Relaxed point defects in Sc3ZrN4 (Cmmm)

Each is one defect in a periodic cell, named by the atoms that it adds and removes. Nearby atoms may have rearranged, and its site needn't be the most stable one. Unless it was free, the lattice is the bulk crystal's, which may come from another functional.

One N vacancy (N35Sc27Zr9), relaxed in r2SCAN:
71
Lattice="0 9.0287 -3.1965 0 0 -9.5896 -9.5854 4.5144 0" pbc="T T T"
Sc -1.612 6.773 -11.192
N -7.998 9.02 -11.182
N -4.785 9.029 -11.188
N -1.599 9.042 -11.195
Sc -7.973 11.286 -11.19
Sc -4.802 11.286 -11.19
N -3.187 2.249 -9.589
Zr -6.398 4.519 -9.59
Sc -3.19 4.511 -9.59
Zr 0 4.614 -9.591
N -6.398 6.761 -9.59
N -3.198 6.78 -9.589
N 0 6.758 -9.59
Sc -6.395 9.027 -9.589
Zr -3.198 9.016 -9.584
N -6.388 11.293 -9.588
N -7.987 4.527 -7.998
N -4.802 4.512 -7.992
N -1.585 4.508 -7.998
Sc -4.783 6.77 -7.994
Sc -1.601 6.779 -7.982
N -8.003 9.021 -7.999
N -4.787 9.026 -7.99
N -1.607 9.03 -7.992
Sc -7.98 11.294 -7.983
Sc -4.794 11.283 -7.993
Sc -1.659 2.259 -7.93
Sc -7.925 6.773 -7.93
Sc 0.001 0.002 -6.4
N -3.188 2.247 -6.402
N 0 2.27 -6.4
Zr -6.384 4.5 -6.387
Sc -3.199 4.526 -6.387
Zr 0 4.513 -6.397
N -6.399 6.763 -6.401
N -3.198 6.779 -6.392
N 0 6.762 -6.392
Sc -6.384 9.04 -6.387
Zr -3.201 9.016 -6.398
N -6.387 11.293 -6.393
Sc -1.593 2.257 -4.793
N -7.981 4.516 -4.794
N -4.797 4.514 -4.795
N -1.591 4.513 -4.796
Sc -7.993 6.77 -4.794
Sc -4.791 6.772 -4.793
Sc -1.604 6.763 -4.801
N -7.993 9.027 -4.795
N -4.787 9.031 -4.795
N -1.598 9.039 -4.788
Sc -7.986 11.278 -4.801
Sc -4.802 11.286 -4.792
Sc 0 0.003 -3.191
N -3.186 2.25 -3.188
N 0 2.261 -3.19
Zr -6.386 4.501 -3.203
Sc -3.201 4.526 -3.203
Zr -0.001 4.515 -3.191
N -6.397 6.767 -3.188
N -3.198 6.781 -3.199
N 0 6.771 -3.197
Sc -0.001 8.928 -3.195
Sc -6.387 9.039 -3.202
Zr -3.189 9.031 -3.197
N -6.387 11.295 -3.198
Sc -1.659 2.263 -1.66
Sc -7.928 6.778 -1.66
N -7.986 4.524 -1.591
N -4.799 4.516 -1.598
N -1.587 4.506 -1.59
Sc -4.784 6.769 -1.598
